Relaxed structures: In0.375Ga0.625As0.5625P0.4375/In0.5625Ga0.4375P on GaAs(110)

Each layer is strained to the substrate's lattice, and an alloy is one quasirandom cell.

A superlattice of the two layers (As18Ga34In30P46), relaxed in r2SCAN:
128
Lattice="7.9917 0 0 0 11.302 0 0 0 32.4667" pbc="T T T"
As 1.987 4.201 0.929
P 5.993 4.163 0.918
In 7.964 0.032 0.984
In 4.049 5.733 0.963
In 7.924 5.768 1.006
As 5.895 9.774 0.994
Ga 4.014 11.293 0.972
As 2.086 9.849 1.112
As 4.038 1.215 3.074
In 2.037 2.814 3.114
In 5.952 2.925 3.123
P 7.968 7.241 3.081
As 7.951 1.327 3.224
As 4.018 7.128 3.198
Ga 1.98 8.514 3.161
Ga 6.008 8.572 3.16
In 7.954 5.772 5.146
Ga 4.049 11.23 5.145
As 2.092 4.302 5.227
P 5.903 4.307 5.247
Ga 4.044 5.731 5.224
As 1.981 9.912 5.183
P 6.007 9.899 5.161
Ga 7.932 11.291 5.229
As 4.014 1.388 7.133
P 7.96 1.499 7.056
Ga 1.974 2.77 7.11
Ga 6.002 2.86 7.133
P 4.018 7.176 7.075
Ga 2.029 8.474 7.148
Ga 5.973 8.52 7.095
P 7.98 7.279 7.152
In 7.982 0.032 9.131
As 1.978 4.172 9.1
P 6.007 4.176 9.104
Ga 4.007 11.259 9.137
In 4.037 5.731 9.161
In 7.943 5.775 9.168
As 2.082 9.802 9.192
As 5.91 9.794 9.182
As 4.028 1.195 11.22
P 7.971 7.254 11.23
In 2.038 2.809 11.299
In 5.951 2.907 11.297
Ga 1.984 8.514 11.289
Ga 6.008 8.568 11.328
As 7.96 1.308 11.386
As 4.018 7.124 11.406
In 7.952 5.799 13.286
As 1.988 9.87 13.339
P 6.003 9.867 13.346
Ga 4.047 11.206 13.278
As 2.083 4.335 13.38
P 5.912 4.329 13.404
Ga 4.045 5.745 13.45
Ga 7.939 11.272 13.399
As 4.008 1.47 15.158
P 7.969 1.534 15.198
Ga 1.979 2.833 15.278
Ga 5.999 2.885 15.282
P 7.977 7.23 15.339
Ga 2.031 8.437 15.331
Ga 5.966 8.479 15.293
P 4.018 7.081 15.399
In 7.967 0.035 17.245
P 2.089 4.199 17.206
P 1.999 9.829 17.216
P 5.988 9.793 17.23
In 4.013 0.007 17.306
P 5.893 4.13 17.316
Ga 4.012 5.58 17.286
In 7.967 5.605 17.277
P 7.89 1.501 19.302
Ga 5.939 2.819 19.337
P 3.995 6.801 19.341
In 2.064 8.435 19.315
P 4.096 1.36 19.437
In 2.046 2.842 19.355
P 0.009 7.011 19.357
In 5.937 8.421 19.355
P 5.901 4.118 21.345
P 2.111 9.984 21.319
Ga 4.035 0.034 21.398
In 7.957 0.037 21.363
Ga 4.038 5.564 21.381
In 7.958 5.577 21.397
P 2.098 4.236 21.466
P 5.884 9.864 21.459
P 3.999 1.464 23.292
P 0.004 1.606 23.349
Ga 5.947 2.826 23.346
P 4.107 6.928 23.347
In 2.058 8.438 23.325
Ga 5.939 8.432 23.349
Ga 2.053 2.84 23.351
P 7.887 7.131 23.359
In 7.947 0.036 25.334
P 2.105 4.215 25.267
Ga 4.036 5.565 25.319
P 5.975 9.766 25.284
In 4.026 0.032 25.381
P 5.888 4.105 25.373
In 7.958 5.586 25.354
P 1.999 9.88 25.381
P 7.883 1.518 27.377
In 2.048 2.843 27.408
Ga 5.938 2.825 27.408
P 4.003 6.798 27.363
P 0.011 6.991 27.444
In 2.066 8.427 27.429
In 5.943 8.42 27.43
P 4.103 1.372 27.53
In 7.956 0.061 29.431
P 5.894 4.095 29.425
Ga 4.038 5.547 29.39
P 2.107 10.026 29.397
Ga 4.039 0.058 29.506
P 2.107 4.206 29.543
In 7.959 5.55 29.494
P 5.892 9.903 29.507
P 4.102 7.019 31.243
P 7.991 1.576 31.448
Ga 2.052 2.783 31.42
Ga 5.947 2.801 31.435
P 7.883 7.183 31.4
In 2.049 8.477 31.379
Ga 5.935 8.471 31.376
P 4.004 1.387 31.493
